Relaxed crystal structures

Li2SrMgP2 (P3m1), relaxed in r2SCAN:
{"group": "P3m1", "cell": {"a": 4.295, "c": 7.303}, "sites": [["Sr", "1a", 0, 0, 0], ["Li", "1a", 0, 0, 0.4288], ["P", "1b", "1/3", "2/3", 0.2777], ["P", "1c", "2/3", "1/3", 0.7322], ["Mg", "1b", "1/3", "2/3", 0.6317], ["Li", "1c", "2/3", "1/3", 0.3556]]}

Li2BaSrP2 (P-3m1), relaxed in r2SCAN:
{"group": "P-3m1", "cell": {"a": 4.451, "c": 8.355}, "sites": [["Sr", "1a", 0, 0, 0], ["Ba", "1b", 0, 0, 0.5], ["P", "2d", "1/3", "2/3", 0.2353], ["Li", "2d", "1/3", "2/3", 0.7737]]}

Li2SrCaP2 (P-3m1), relaxed in r2SCAN:
{"group": "P-3m1", "cell": {"a": 4.318, "c": 7.664}, "sites": [["Sr", "1a", 0, 0, 0], ["Ca", "1b", 0, 0, 0.5], ["P", "2d", "1/3", "2/3", 0.2667], ["Li", "2d", "1/3", "2/3", 0.7159]]}

Li2SrMgP2 (P2/m), relaxed in r2SCAN:
{"group": "P2/m", "cell": {"a": 7.515, "b": 4.307, "c": 7.18, "beta": 90.17}, "sites": [["Sr", "1a", 0, 0, 0], ["Sr", "1e", 0.5, 0.5, 0], ["Li", "1c", 0, 0, 0.5], ["Li", "1h", 0.5, 0.5, 0.5], ["Mg", "2m", 0.3335, 0, 0.6425], ["Li", "2n", 0.8314, 0.5, 0.6403], ["P", "2m", 0.3356, 0, 0.2777], ["P", "2n", 0.8337, 0.5, 0.2714]]}

NaLi3SrP2 (R3m), relaxed in r2SCAN:
{"group": "R3m", "cell": {"a": 4.364, "c": 24.913}, "sites": [["Sr", "3a", 0, 0, 0], ["Na", "3a", 0, 0, 0.1373], ["Li", "3a", 0, 0, 0.8685], ["Li", "3a", 0, 0, 0.4181], ["Li", "3a", 0, 0, 0.5774], ["P", "3a", 0, 0, 0.25], ["P", "3a", 0, 0, 0.7467]]}
